Relaxed point defects in BiSc3B4O12 (R32)

Each is one defect in a periodic cell, named by the atoms that it adds and removes. Nearby atoms may have rearranged, and its site needn't be the most stable one. Unless it was free, the lattice is the bulk crystal's, which may come from another functional.

One interstitial B atom (B17Bi4O48Sc12, charge +3), loosely relaxed in r2SCAN:
81
Lattice="-4.906 -8.4975 0 4.906 -8.4975 0 0 -5.665 10.5476" pbc="T T T"
Bi 0.02 -16.957 0.013
Sc 0.466 -8.463 0.032
Sc -2.662 -12.386 0.063
O -2.991 -6.369 1.138
O 0.76 -12.486 1.214
O -0.93 -15.061 1.347
O -1.351 -11.424 1.333
B 0.017 -11.333 1.272
O 0.642 -10.117 1.282
O 2.018 -7.897 1.346
B -2.203 -7.482 1.3
B 2.62 -6.676 1.343
O 1.812 -5.538 1.267
O -1.071 -4.145 1.254
B -0.453 -2.893 1.346
O 3.742 -10.23 1.395
O -2.796 -8.713 1.386
O -0.817 -7.344 1.366
O 0.915 -2.892 1.38
Sc 0.47 -14.108 2.458
Sc -2.635 -10.365 2.609
Sc 2.196 -9.593 2.581
Bi 0.018 -5.59 2.591
O 0.599 -15.812 3.732
B 0 -17.056 3.826
O 2.147 -13.618 3.785
O -0.718 -13.047 3.903
B 2.682 -12.348 3.933
O 1.807 -11.269 3.855
O -1.053 -9.794 3.868
O -4.132 -9.679 3.897
O 3.541 -8.637 3.892
O 0.92 -8.475 3.931
B -2.125 -13.156 4.025
O -2.85 -11.994 4.022
O -2.73 -14.371 4.098
O 4.027 -12.207 4.103
B -0.405 -8.628 4.062
O -1.105 -7.5 4.647
Sc 1.823 -15.115 5.142
Bi 0.01 -11.439 5.239
Sc -4.406 -11.224 5.245
Sc 2.377 -7.576 5.19
B -0.759 -7.399 6.052
O 1.581 -16.774 6.401
O 0.613 -6.905 6.397
O -0.79 -18.661 6.514
O -1.07 -15.429 6.523
O 0.841 -13.985 6.504
O -1.352 -6.024 6.51
B 0.016 -5.606 6.542
B -0.535 -14.16 6.6
O -4.321 -12.926 6.599
O -2.616 -10.556 6.576
B 2.738 -10.314 6.616
B -2.364 -9.234 6.584
O 1.957 -9.166 6.623
O -1.283 -13.029 6.653
O 2.135 -11.542 6.684
O -1.037 -8.67 6.706
Sc -2.691 -12.284 7.913
Bi -0.073 -16.992 8.014
Sc 2.2 -13.139 7.956
Sc 0.612 -8.52 8.112
O 0.883 -19.696 9.106
O -3.057 -13.991 9.078
O 3.879 -12.625 9.065
O -0.759 -7.316 9.146
B -0.48 -19.854 9.172
O 2.14 -17.161 9.223
B 2.76 -15.938 9.218
O 1.994 -14.798 9.22
O 0.756 -12.492 9.249
O -1.356 -11.394 9.215
B 0.009 -11.345 9.244
O -1.255 -18.733 9.313
O -2.84 -16.338 9.322
B -2.24 -15.09 9.271
O -0.884 -15.029 9.342
O 0.645 -10.121 9.274
Sc -2.65 -10.306 10.474

One interstitial Bi atom (B16Bi5O48Sc12, charge +5), loosely relaxed in r2SCAN:
81
Lattice="-4.906 -8.4975 0 4.906 -8.4975 0 0 -5.665 10.5476" pbc="T T T"
Sc -2.626 -12.369 0.001
Sc -2.631 -4.59 0
O 0.802 -10.159 1.24
O 2.05 -7.8 1.224
B -0.449 -2.68 1.249
O -0.677 -15.333 1.297
O 0.64 -12.554 1.299
B 0.033 -11.312 1.279
O -1.345 -11.2 1.259
O 3.953 -9.873 1.304
O -3.019 -8.59 1.324
B 2.818 -6.677 1.265
O 2.301 -5.432 1.313
O -1.317 -3.707 1.307
O 0.9 -2.86 1.26
B -2.201 -7.484 1.448
O -2.668 -6.223 1.413
O -0.813 -7.735 1.689
Sc 2.327 -9.414 2.53
Sc 0.534 -14.199 2.583
Sc -2.759 -10.314 2.587
Bi 0.002 -5.325 2.644
B -0.655 -7.984 3.221
O -1.486 -9.087 3.618
O 0.785 -8.311 3.643
O 2.045 -11.013 3.838
B 0.008 -16.96 3.927
O 0.798 -15.818 3.921
O -0.968 -13.504 3.858
B -2.314 -13.188 3.921
O -2.762 -11.896 3.949
O -4.319 -9.717 3.903
O 3.53 -8.335 3.887
O -1.062 -6.784 3.888
B 2.631 -12.224 4.05
O 1.69 -5.707 4.1
O -0.899 -3.881 4.098
O 1.809 -13.366 4.244
Bi 0.087 -9.907 4.899
Sc 2.312 -15.28 5.283
Sc -4.405 -11.313 5.275
Sc 2.309 -7.337 5.261
Bi 0.083 -12.71 5.65
O 1.811 -9.253 6.3
O -0.9 -18.744 6.444
O 1.706 -16.902 6.449
B 2.63 -10.398 6.495
O -2.789 -10.716 6.621
B -2.314 -9.434 6.634
O 0.795 -6.806 6.626
B 0.008 -5.662 6.622
O -1.062 -15.834 6.655
O 3.53 -14.284 6.66
O -4.317 -12.907 6.651
O 2.041 -11.607 6.707
O -0.962 -9.145 6.7
O 0.783 -14.307 6.9
O -1.489 -13.531 6.932
B -0.656 -14.634 7.324
Bi 0.003 -17.298 7.893
Sc 2.324 -13.206 8.017
Sc -2.759 -12.305 7.971
Sc 0.536 -8.429 7.965
O -0.811 -14.892 8.855
O -2.668 -16.402 9.137
B -2.198 -15.142 9.098
O -1.311 -18.91 9.241
O 2.297 -17.191 9.233
O -3.015 -14.034 9.222
O 3.943 -12.748 9.246
O -0.679 -7.292 9.25
B -0.45 -19.943 9.303
O 0.9 -19.776 9.303
B 2.816 -15.947 9.279
O 2.047 -14.824 9.318
O 0.799 -12.465 9.307
O -1.344 -11.42 9.293
B 0.034 -11.31 9.272
O 0.644 -10.07 9.255
Bi -4.808 -14.143 10.542
Sc 0.541 -14.144 10.546

One interstitial Bi atom (B16Bi5O48Sc12, charge +3), loosely relaxed in r2SCAN:
81
Lattice="-4.906 -8.4975 0 4.906 -8.4975 0 0 -5.665 10.5476" pbc="T T T"
Sc 2.232 -13.168 0.084
Sc -2.595 -12.435 0.141
O 2.252 -8.017 0.906
O 0.779 -10.2 1.235
B 2.809 -6.797 1.179
O 2.088 -5.644 1.245
B 0.017 -11.345 1.338
O -1.274 -3.894 1.326
O -0.729 -15.29 1.389
O 0.659 -12.565 1.355
O -1.36 -11.332 1.384
O 4.04 -10.033 1.443
O -3.031 -8.675 1.379
B -2.257 -7.556 1.406
O -2.755 -6.305 1.444
B -0.431 -2.831 1.411
O -0.816 -7.714 1.49
O 0.916 -3.135 1.566
Sc 2.314 -9.441 2.487
Sc 0.472 -14.196 2.584
Sc -2.737 -10.326 2.67
Bi 0.134 -5.422 2.658
B -0.511 -8.136 2.877
O -1.098 -9.37 3.283
O 0.895 -8.064 3.281
O -1.161 -7.033 3.843
O -0.875 -13.308 3.908
O 2.146 -10.949 3.868
O 3.539 -8.371 3.903
B 0.016 -16.96 3.962
O 0.741 -15.782 3.954
B 2.764 -12.162 3.954
O -4.241 -9.666 4.023
O 1.87 -13.242 4.076
B -2.21 -13.038 4.119
O -0.788 -3.851 4.096
O -2.666 -11.756 4.248
O 1.822 -5.598 4.213
Sc 2.192 -15.052 5.189
Sc 2.412 -7.313 5.231
Bi 0.29 -11.918 5.276
Bi -0.353 -8.648 5.275
Sc -4.44 -11.255 5.401
O -2.503 -8.359 6.242
O -0.935 -18.643 6.441
O 0.809 -13.906 6.397
B 2.618 -10.243 6.52
O 1.847 -9.081 6.467
O 0.627 -6.881 6.495
O -1.071 -15.387 6.558
B -0.55 -14.134 6.633
O 3.496 -14.142 6.55
B -0.036 -5.638 6.584
O -4.252 -12.961 6.699
O -1.278 -12.985 6.719
O 2 -11.461 6.717
B -2.248 -9.575 6.887
O -3.22 -10.514 6.999
O -0.931 -9.835 7.199
Sc 2.242 -13.136 7.929
Bi 0.031 -17.102 8.02
Sc -2.723 -12.358 8.057
Sc 0.507 -8.629 8.21
O 1.863 -14.948 8.949
B 2.655 -16.059 9.115
O -2.853 -14.089 9.12
O -0.887 -7.465 9.1
O 0.646 -12.619 9.193
O 3.655 -12.459 9.162
B -0.47 -19.848 9.309
O -1.032 -18.57 9.333
O 2.009 -17.273 9.26
B -2.21 -15.272 9.302
B -0.015 -11.422 9.341
O -2.96 -16.421 9.443
O -0.842 -15.399 9.351
O -1.38 -11.439 9.431
O 0.708 -10.242 9.429
O 0.872 -20.004 9.473
Sc 0.52 -14.28 10.439
Bi -4.89 -14.136 10.515

One interstitial Bi atom (B16Bi5O48Sc12, charge +4, atomic moments summing to 0.9 μB), loosely relaxed in r2SCAN:
81
Lattice="-4.906 -8.4975 0 4.906 -8.4975 0 0 -5.665 10.5476" pbc="T T T"
Sc 2.224 -13.166 0.067
Sc -2.563 -12.427 0.147
O 2.181 -7.976 1.015
B 2.806 -6.779 1.215
O 0.652 -12.571 1.342
O 0.793 -10.204 1.268
O 2.124 -5.601 1.278
O -1.279 -3.867 1.297
O -0.723 -15.304 1.368
O -1.352 -11.306 1.408
B 0.026 -11.344 1.352
O 4.051 -10.011 1.414
O -3.016 -8.673 1.401
B -2.234 -7.562 1.446
B -0.428 -2.809 1.389
O -2.708 -6.302 1.454
O -0.792 -7.756 1.576
O 0.914 -3.136 1.578
Sc 2.34 -9.467 2.499
Sc 0.474 -14.2 2.568
Bi 0.113 -5.362 2.594
Sc -2.74 -10.334 2.683
B -0.503 -8.128 2.963
O -1.089 -9.378 3.417
O 0.908 -8.118 3.432
B 0.036 -16.964 3.942
O 0.764 -15.791 3.93
O -0.896 -13.345 3.903
O 2.154 -10.954 3.889
O 3.564 -8.367 3.868
O -1.135 -7.029 3.889
B 2.756 -12.171 3.955
O -4.232 -9.675 4.025
O 1.859 -13.248 4.067
B -2.228 -13.043 4.1
O -0.79 -3.866 4.079
O 1.779 -5.583 4.17
O -2.66 -11.754 4.255
Sc 2.432 -7.294 5.15
Sc 2.152 -15.025 5.19
Bi 0.249 -11.914 5.257
Bi -0.359 -8.57 5.332
Sc -4.462 -11.258 5.391
O -2.504 -8.35 6.229
O -0.985 -18.631 6.411
O 0.791 -13.919 6.408
O 1.78 -9.086 6.356
O -1.1 -15.396 6.549
O 3.477 -14.149 6.549
B 2.571 -10.251 6.462
O 0.622 -6.869 6.463
B -0.573 -14.145 6.631
B -0.063 -5.625 6.572
O -4.268 -12.963 6.7
O -1.295 -12.989 6.705
O 1.952 -11.453 6.718
B -2.27 -9.581 6.834
O -3.231 -10.512 6.993
O -0.915 -9.862 7.076
Sc 2.222 -13.132 7.94
Bi 0.025 -17.105 8.01
Sc -2.724 -12.368 8.052
Sc 0.532 -8.655 8.236
O 1.912 -14.927 9.004
B 2.675 -16.062 9.115
O -2.818 -14.094 9.126
O -0.863 -7.496 9.073
O 2.013 -17.272 9.232
O 0.634 -12.628 9.222
O 3.647 -12.464 9.165
B -0.47 -19.861 9.311
O -1.015 -18.575 9.33
O -0.81 -15.413 9.35
B -2.176 -15.279 9.291
B -0.012 -11.425 9.34
O -2.926 -16.435 9.41
O -1.38 -11.403 9.382
O 0.724 -10.25 9.436
O 0.871 -20.038 9.485
Sc 0.537 -14.295 10.465
Bi -4.858 -14.123 10.5

One interstitial Bi atom (B16Bi5O48Sc12, charge +2, atomic moments summing to 0.9 μB), loosely relaxed in r2SCAN:
81
Lattice="-4.906 -8.4975 0 4.906 -8.4975 0 0 -5.665 10.5476" pbc="T T T"
Sc 2.212 -13.148 0.067
Sc -2.579 -12.411 0.085
O 2.182 -7.948 1.031
B 2.822 -6.755 1.216
O 2.161 -5.571 1.243
B 0.012 -11.343 1.342
O 0.786 -10.202 1.265
O -3.015 -8.643 1.324
O -1.326 -3.799 1.299
O -0.706 -15.311 1.384
O 0.639 -12.572 1.36
O -1.364 -11.296 1.369
O 4.044 -9.953 1.443
B -2.224 -7.534 1.379
O -2.725 -6.284 1.417
O 0.895 -3.065 1.448
B -0.453 -2.759 1.351
O -0.786 -7.688 1.494
Sc 2.313 -9.447 2.522
Sc 0.504 -14.221 2.6
Sc -2.788 -10.312 2.621
Bi 0.076 -5.358 2.613
B -0.555 -8.045 2.947
O -1.262 -9.246 3.272
O 0.866 -8.173 3.405
O -0.928 -13.342 3.806
O -1.105 -6.918 3.762
B 2.768 -12.216 3.937
O 2.127 -11.015 3.864
O 3.53 -8.359 3.924
B 0.006 -16.957 3.979
O 0.765 -15.802 3.965
O 1.944 -13.339 4.028
B -2.248 -13.06 4.041
O -4.266 -9.678 4.022
O -0.771 -3.85 4.075
O -2.689 -11.769 4.184
O 1.76 -5.603 4.166
Sc 2.285 -15.125 5.215
Bi 0.293 -11.987 5.242
Sc 2.281 -7.323 5.208
Bi -0.329 -9.01 5.252
Sc -4.426 -11.27 5.401
O -0.96 -18.685 6.429
O 1.812 -9.132 6.406
O -2.68 -8.346 6.367
O -1.158 -15.424 6.526
O 0.857 -14.141 6.516
B 2.593 -10.288 6.498
B -0.52 -14.225 6.647
O 3.538 -14.142 6.582
O 0.68 -6.877 6.626
B 0.011 -5.655 6.631
O -4.212 -12.959 6.693
O -1.196 -13.03 6.744
O 1.967 -11.493 6.722
O -3.225 -10.551 7.01
B -2.32 -9.529 6.981
O -1.009 -9.744 7.329
Bi 0.014 -17.066 7.949
Sc 2.227 -13.172 7.929
Sc -2.666 -12.356 8.039
Sc 0.505 -8.542 8.159
O 1.946 -14.898 9.084
O -2.809 -14.07 9.115
O 3.653 -12.444 9.144
B 2.668 -16.054 9.183
O 0.664 -12.599 9.225
O -0.872 -7.505 9.192
B -0.456 -19.846 9.29
O -0.99 -18.562 9.32
O 1.968 -17.247 9.259
O -0.784 -15.354 9.315
B -2.155 -15.25 9.258
B 0.014 -11.389 9.338
O -2.884 -16.412 9.354
O -1.356 -11.409 9.444
O 0.742 -10.214 9.379
O 0.884 -20.045 9.474
Sc 0.532 -14.256 10.483
Bi -4.861 -14.095 10.484

O in place of one Sc atom (B16Bi4O49Sc11, charge +1), loosely relaxed in r2SCAN:
80
Lattice="-4.906 -8.4975 0 4.906 -8.4975 0 0 -5.665 10.5476" pbc="T T T"
O -0.27 -8.505 0.008
Sc 2.214 -3.859 0.026
O -0.995 -7.497 0.633
B -2.406 -7.594 1.112
O 1.877 -5.529 1.237
O -1.116 -4.132 1.228
O 0.731 -12.524 1.339
O 2.372 -7.896 1.256
B 2.749 -6.58 1.322
O -2.832 -6.34 1.3
B -0.472 -2.917 1.335
O -0.797 -14.897 1.351
O -1.379 -11.392 1.35
B -0.006 -11.358 1.385
O 3.714 -10.253 1.443
O -2.961 -8.759 1.372
O 0.894 -2.91 1.374
O 0.675 -10.205 1.51
Sc -2.697 -10.329 2.648
Sc 2.208 -9.483 2.637
Sc 0.54 -14.167 2.675
Bi 0.02 -5.619 2.717
O -0.804 -13.141 3.886
O 2.077 -11.161 3.897
O -1.099 -9.726 3.869
B -0.456 -8.513 3.934
O 0.915 -8.461 3.947
B 0.018 -16.997 3.96
O 0.72 -15.811 3.954
O 2.078 -13.529 3.963
B -2.176 -13.142 3.965
B 2.757 -12.342 3.956
O -2.848 -11.954 3.977
O -4.208 -9.696 3.967
O 3.553 -8.475 3.97
O -1.149 -7.321 3.961
O 1.971 -5.801 4.036
O -0.754 -3.906 4.006
Sc 2.25 -15.19 5.269
Sc -4.377 -11.331 5.274
Bi 0.057 -11.334 5.279
Sc 2.254 -7.477 5.274
O -0.756 -18.758 6.537
O 1.969 -16.863 6.508
O -1.145 -15.347 6.58
B -0.456 -14.152 6.607
O 0.915 -14.197 6.589
O 3.552 -14.193 6.571
O -4.209 -12.971 6.578
O 2.08 -11.508 6.644
O -2.854 -10.712 6.575
B 2.755 -10.324 6.585
B -2.181 -9.524 6.582
O 2.071 -9.14 6.574
O 0.721 -6.856 6.586
B 0.018 -5.671 6.583
O -1.107 -12.944 6.675
O -0.809 -9.523 6.66
Bi 0.022 -17.042 7.824
Sc 2.204 -13.179 7.906
Sc -2.696 -12.338 7.9
Sc 0.539 -8.501 7.869
O 0.676 -12.459 9.028
O 3.712 -12.417 9.101
B -0.474 -19.752 9.211
O 0.892 -19.757 9.176
O -2.83 -16.325 9.242
B 2.754 -16.084 9.221
O -2.962 -13.908 9.178
O -1.375 -11.276 9.196
B -0.001 -11.307 9.156
O 0.731 -10.138 9.207
O -0.792 -7.761 9.193
O -1.116 -18.535 9.319
O 1.886 -17.138 9.306
O 2.372 -14.769 9.286
B -2.403 -15.072 9.436
O -0.995 -15.176 9.915
Bi 4.252 -14.164 10.544
Sc -2.688 -10.309 10.518

O in place of one Sc atom (B16Bi4O49Sc11, charge -1), loosely relaxed in r2SCAN:
80
Lattice="-4.906 -8.4975 0 4.906 -8.4975 0 0 -5.665 10.5476" pbc="T T T"
Sc 2.096 -3.96 0.02
Bi 4.692 -8.434 0.164
O -0.234 -9.14 0.264
O 0.595 -10.201 0.846
O 2.432 -8.026 1.139
B -0.098 -11.421 1.166
O -3.1 -6.383 1.203
O 1.719 -5.69 1.203
O 0.769 -12.441 1.288
O -1.429 -11.448 1.306
B 2.672 -6.684 1.264
O -1.105 -4.192 1.301
O -0.903 -14.862 1.381
B -2.256 -7.458 1.435
B -0.468 -2.962 1.423
O 3.723 -10.299 1.469
O -2.836 -8.703 1.518
O 0.895 -2.937 1.46
O -0.922 -7.229 1.559
Sc 0.489 -14.091 2.624
Sc 2.239 -9.463 2.597
Sc -2.632 -10.349 2.683
Bi -0.043 -5.679 2.704
O 2.218 -13.559 3.77
O 1.825 -11.194 3.764
O -0.937 -9.809 3.814
B 0.044 -16.983 3.936
O 0.653 -15.748 3.908
O -0.712 -12.959 3.89
B 2.703 -12.268 3.891
O 3.567 -8.565 3.923
O 0.975 -8.397 3.883
O -4.108 -9.63 3.981
B -0.4 -8.547 3.979
B -2.091 -13.106 4.061
O 4.031 -12.1 4.082
O -2.856 -11.97 4.056
O -2.648 -14.337 4.17
O -1.14 -7.439 4.225
Sc 2.238 -15.138 5.226
Sc -4.412 -11.27 5.313
Sc 2.305 -7.487 5.315
Bi 0.119 -11.378 5.352
O 0.872 -13.861 6.273
O 1.921 -16.834 6.431
O -0.738 -18.587 6.508
O 3.552 -14.189 6.503
B -0.457 -14.11 6.529
O -0.94 -15.41 6.589
O -4.268 -12.911 6.611
O 2.209 -11.469 6.602
B 2.802 -10.239 6.62
B -2.202 -9.482 6.606
O 0.777 -6.789 6.604
B 0.011 -5.637 6.568
O -1.275 -13.029 6.658
O -2.851 -10.679 6.653
O -0.845 -9.414 6.716
O 2.013 -9.104 6.659
Bi 0.235 -16.91 7.943
Sc 2.185 -13.172 7.874
Sc -2.735 -12.381 7.948
Sc 0.463 -8.399 7.937
O 1.765 -15.093 8.605
O 0.722 -12.35 8.857
B 2.687 -15.985 9.047
B -0.038 -11.291 9.119
O -0.864 -7.191 9.145
O 0.834 -19.767 9.196
O 3.798 -12.652 9.16
O -1.416 -11.391 9.217
B -0.534 -19.874 9.26
O 2.236 -17.264 9.286
O -2.888 -13.985 9.268
O 0.522 -10.018 9.274
O -1.294 -18.756 9.386
O -2.968 -16.353 9.368
B -2.319 -15.177 9.484
O -0.874 -15.393 9.643
Sc -2.65 -10.395 10.519

O in place of one Sc atom (B16Bi4O49Sc11, charge -3), loosely relaxed in r2SCAN:
80
Lattice="-4.906 -8.4975 0 4.906 -8.4975 0 0 -5.665 10.5476" pbc="T T T"
Bi 0.036 -16.938 0.048
Sc 2.185 -3.805 0.022
O -3.201 -6.467 1.042
O 0.628 -12.622 1.219
O 1.938 -5.49 1.168
B -2.319 -7.502 1.324
O -1.186 -4.095 1.267
O -1.406 -11.425 1.382
B -0.018 -11.398 1.401
O -1.006 -7.292 1.439
B -0.526 -2.884 1.404
O 0.846 -2.895 1.447
O -0.981 -15.289 1.512
O 3.709 -10.179 1.489
O -2.933 -8.733 1.472
B 2.557 -6.665 1.539
O 0.666 -10.281 1.632
O 1.726 -7.629 2.008
Bi 0.063 -5.862 2.526
Sc 0.454 -14.21 2.561
Sc -2.646 -10.374 2.665
Sc 2.139 -9.541 2.68
O 2.251 -13.704 3.645
O -0.719 -13.067 3.831
O 0.753 -15.842 3.875
B 2.79 -12.447 3.872
O 1.959 -11.35 3.858
B 0.045 -17.029 3.958
B -2.096 -13.153 4.029
O -2.827 -12 4.017
O -1.152 -9.759 3.976
O -4.158 -9.711 3.967
O 3.584 -8.567 4.026
O -0.791 -3.841 4.117
O -2.721 -14.356 4.183
B -0.39 -8.638 4.177
O -0.914 -7.377 4.215
O 0.958 -8.849 4.388
Sc 2.309 -15.161 5.183
Sc -4.381 -11.32 5.286
Bi 0.176 -11.334 5.297
Sc 2.344 -7.51 5.346
O -0.777 -15.393 6.249
O 0.977 -13.794 6.196
O 2.024 -16.818 6.418
B -0.367 -14.084 6.372
O -0.677 -18.663 6.514
O 3.59 -14.158 6.502
O -1.208 -13.025 6.574
O -4.204 -12.923 6.61
O -2.786 -10.678 6.577
B -2.131 -9.484 6.586
O 0.805 -6.79 6.643
B 0.053 -5.635 6.579
O 2.151 -11.343 6.685
B 2.87 -10.181 6.714
O -0.773 -9.439 6.773
O 2.243 -8.969 6.897
Bi 0.199 -16.848 7.918
Sc 2.2 -13.122 7.878
Sc -2.638 -12.338 7.9
Sc 0.514 -8.386 8.003
O -1.014 -14.993 8.577
O 1.795 -15.02 8.619
O 0.75 -12.339 8.918
O 0.867 -19.698 9.077
B 2.676 -15.952 9.055
O 3.816 -12.559 9.134
O -0.868 -7.229 9.104
B -0.498 -19.794 9.184
O -3.101 -13.88 9.201
O -1.381 -11.345 9.222
B 0.004 -11.261 9.159
O -1.233 -18.647 9.326
O 2.148 -17.191 9.344
O 0.576 -10 9.317
B -2.291 -15.039 9.384
O -3.032 -16.225 9.455
O -1.029 -14.958 10.093
Sc -2.69 -10.353 10.518

O in place of one Sc atom (B16Bi4O49Sc11, charge -5), loosely relaxed in r2SCAN:
80
Lattice="-4.906 -8.4975 0 4.906 -8.4975 0 0 -5.665 10.5476" pbc="T T T"
O -1.647 -8.508 0.015
Sc -2.729 -12.272 0.077
O -3.195 -6.599 0.772
B -2.254 -7.796 1.072
O 1.992 -5.531 1.109
O 0.63 -12.691 1.231
O -1.194 -4.17 1.22
B 0.016 -11.454 1.421
O -1.371 -11.406 1.393
B -0.511 -2.976 1.434
O -0.951 -15.34 1.516
O 3.748 -10.264 1.496
B 2.589 -6.701 1.507
O 0.725 -10.346 1.632
O -3.298 -8.753 1.649
O 0.851 -3.044 1.585
O 1.75 -7.681 1.942
O -1.281 -7.371 1.985
Sc 0.577 -14.367 2.482
Bi 0.035 -5.883 2.567
Sc -2.639 -10.341 2.686
Sc 2.202 -9.568 2.666
O 2.282 -13.717 3.635
O -0.666 -13.172 3.736
O 0.806 -15.867 3.933
B 2.83 -12.47 3.862
O 2.035 -11.354 3.868
B 0.081 -17.039 3.982
B -2.032 -13.189 3.967
O -2.713 -11.999 4.027
O -4.143 -9.731 4.024
O -1.162 -9.653 3.983
O 3.616 -8.567 4.005
O -2.717 -14.364 4.139
O -0.735 -3.892 4.081
B -0.337 -8.587 4.229
O 1.009 -8.893 4.367
O -0.742 -7.303 4.432
Sc 2.363 -15.174 5.219
Sc -4.333 -11.337 5.271
Bi 0.165 -11.32 5.275
Sc 2.357 -7.49 5.324
O -0.767 -15.346 6.11
O 1.017 -13.795 6.185
B -0.335 -14.072 6.312
O -2.695 -8.299 6.404
O -0.742 -18.798 6.459
O 3.62 -14.095 6.54
O -4.133 -12.94 6.522
O -2.714 -10.664 6.511
O -1.144 -12.99 6.555
B -2.024 -9.481 6.57
O 0.806 -6.802 6.621
B 0.084 -5.629 6.566
O 2.015 -11.305 6.674
B 2.827 -10.199 6.679
O -0.655 -9.511 6.796
O 2.293 -8.946 6.911
Sc 2.198 -13.101 7.875
Sc -2.629 -12.324 7.854
Bi 0.038 -16.78 7.969
Sc 0.588 -8.302 8.071
O -1.233 -15.268 8.583
O 1.767 -14.984 8.614
O 0.855 -19.62 8.949
O -3.271 -13.91 8.901
O 0.727 -12.327 8.918
B 2.598 -15.972 9.041
O 3.75 -12.394 9.044
O -0.942 -7.344 9.033
B -0.507 -19.683 9.1
B 0.019 -11.218 9.127
O -1.368 -11.264 9.156
O -1.185 -18.487 9.316
O 0.633 -9.981 9.314
O 1.988 -17.139 9.432
B -2.236 -14.868 9.481
O -3.162 -16.08 9.752
Bi -4.779 -14.146 10.545
Sc -2.731 -10.399 10.465

O in place of one Sc atom (B16Bi4O49Sc11, charge -2, atomic moments summing to 0.9 μB), loosely relaxed in r2SCAN:
80
Lattice="-4.906 -8.4975 0 4.906 -8.4975 0 0 -5.665 10.5476" pbc="T T T"
Sc 2.181 -3.825 0.018
Bi -0.009 -16.939 0.098
O -3.231 -6.449 1.04
O 0.618 -12.619 1.216
O 1.938 -5.464 1.219
O -1.394 -11.373 1.322
B -2.347 -7.479 1.314
O -1.02 -7.264 1.343
O -1.182 -4.065 1.254
B -0.003 -11.384 1.374
B -0.526 -2.853 1.378
O 0.848 -2.838 1.383
O -1 -15.302 1.526
O 3.704 -10.146 1.482
O -2.938 -8.71 1.491
O 0.693 -10.268 1.576
B 2.541 -6.655 1.568
O 1.694 -7.612 2.02
Sc 0.44 -14.195 2.57
Bi 0.051 -5.887 2.552
Sc -2.649 -10.378 2.653
Sc 2.127 -9.538 2.688
O 2.238 -13.707 3.646
O 1.913 -11.359 3.841
O 0.718 -15.823 3.898
O -0.724 -13.041 3.853
B 2.766 -12.443 3.857
B 0.039 -17.027 3.966
B -2.107 -13.157 4.028
O -2.86 -12.019 3.976
O -1.119 -9.829 3.971
O -4.143 -9.697 3.96
O 3.579 -8.587 4.046
O -0.817 -3.814 4.09
O -2.701 -14.369 4.194
B -0.396 -8.677 4.173
O -0.971 -7.436 4.173
O 0.955 -8.834 4.388
Sc 2.302 -15.161 5.171
Sc -4.39 -11.336 5.242
Bi 0.187 -11.366 5.293
Sc 2.351 -7.522 5.362
O 0.961 -13.818 6.209
O 1.98 -16.84 6.424
O -0.796 -15.43 6.397
B -0.372 -14.115 6.433
O -0.64 -18.645 6.533
O 3.589 -14.193 6.491
O -2.766 -10.688 6.532
O -1.225 -13.075 6.647
O -4.227 -12.918 6.594
B -2.126 -9.487 6.565
O 0.817 -6.788 6.649
B 0.05 -5.643 6.57
O 2.224 -11.389 6.652
B 2.887 -10.203 6.713
O -0.781 -9.399 6.751
O 2.222 -9.015 6.877
Bi 0.246 -16.976 7.872
Sc 2.223 -13.134 7.881
Sc -2.678 -12.292 7.876
Sc 0.518 -8.394 7.99
O 1.839 -15.005 8.659
O -0.914 -14.895 8.83
O 0.752 -12.334 8.899
O 0.855 -19.653 9.052
B 2.709 -15.956 9.056
O 3.842 -12.587 9.148
B 0.001 -11.258 9.139
O -0.828 -7.253 9.134
B -0.507 -19.808 9.188
O -3.09 -13.858 9.2
O -1.385 -11.346 9.203
O -1.269 -18.685 9.321
O 2.18 -17.215 9.281
O 0.576 -9.996 9.306
O -2.91 -16.227 9.4
B -2.341 -14.995 9.357
O -0.987 -14.835 10.207
Sc -2.681 -10.344 10.519

O in place of one Sc atom (B16Bi4O49Sc11, charge -4, atomic moments summing to 0.9 μB), loosely relaxed in r2SCAN:
80
Lattice="-4.906 -8.4975 0 4.906 -8.4975 0 0 -5.665 10.5476" pbc="T T T"
Sc -2.547 -4.902 0.016
Sc 2.185 -3.803 0.007
O -2.509 -8.889 0.512
O -1.186 -6.669 0.896
O -3.471 -6.755 0.996
O 0.726 -12.698 1.224
B -2.248 -7.567 1.189
O 1.832 -5.469 1.194
O -1.088 -4.009 1.243
O -1.334 -11.498 1.351
B 0.061 -11.481 1.37
B -0.473 -2.773 1.377
O 0.903 -2.737 1.379
O -1.098 -15.277 1.505
O 0.703 -10.325 1.55
O 3.728 -10.102 1.49
B 2.45 -6.665 1.541
O 1.609 -7.644 1.964
O -2.166 -8.273 2.441
Sc 0.392 -14.271 2.547
Bi -0.02 -5.8 2.481
Sc -2.531 -10.301 2.607
Sc 2.134 -9.552 2.654
O 2.26 -13.745 3.567
O -0.705 -13.045 3.812
B 2.773 -12.47 3.81
O 1.937 -11.381 3.81
O -2.835 -11.999 3.891
O -4.143 -9.689 3.861
B 0.018 -17.038 3.95
O 0.643 -15.807 3.955
B -2.09 -13.142 3.975
O 3.56 -8.613 4.025
O -1.066 -9.875 4.061
O -0.805 -3.845 4.053
O -2.674 -14.357 4.174
B -0.353 -8.702 4.216
O -0.904 -7.451 4.233
O 0.999 -8.857 4.374
Sc 2.303 -15.22 5.168
Sc -4.381 -11.294 5.198
Bi 0.183 -11.363 5.331
Sc 2.356 -7.514 5.346
O 0.978 -13.88 6.216
O -0.861 -15.379 6.422
B -0.374 -14.101 6.42
O -2.75 -10.693 6.441
O -2.801 -8.323 6.371
O -0.663 -18.73 6.453
O 3.586 -14.16 6.454
O -4.194 -12.942 6.479
B -2.099 -9.49 6.529
B 0.052 -5.648 6.494
O -1.166 -13.008 6.576
O 0.775 -6.82 6.565
O 2.179 -11.402 6.698
B 2.906 -10.235 6.676
O -0.734 -9.486 6.761
O 2.253 -9.026 6.84
Sc 2.22 -13.168 7.84
Sc -2.674 -12.307 7.784
Sc 0.568 -8.399 7.966
Bi 0.113 -16.627 8.199
O 1.834 -15.105 8.637
O -3.084 -13.952 8.928
O 0.76 -12.387 8.872
O -1.354 -11.287 8.999
O 0.914 -19.734 9.087
B 2.711 -16.066 9.098
O 3.842 -12.544 9.073
B 0.032 -11.28 9.054
O -0.841 -7.326 9.076
B -0.451 -19.776 9.165
O -0.901 -15.08 9.232
O 0.644 -10.047 9.263
O -1.182 -18.645 9.358
O -2.965 -16.275 9.404
O 2.15 -17.252 9.487
B -2.256 -15.028 9.518
Bi -4.807 -14.008 10.446
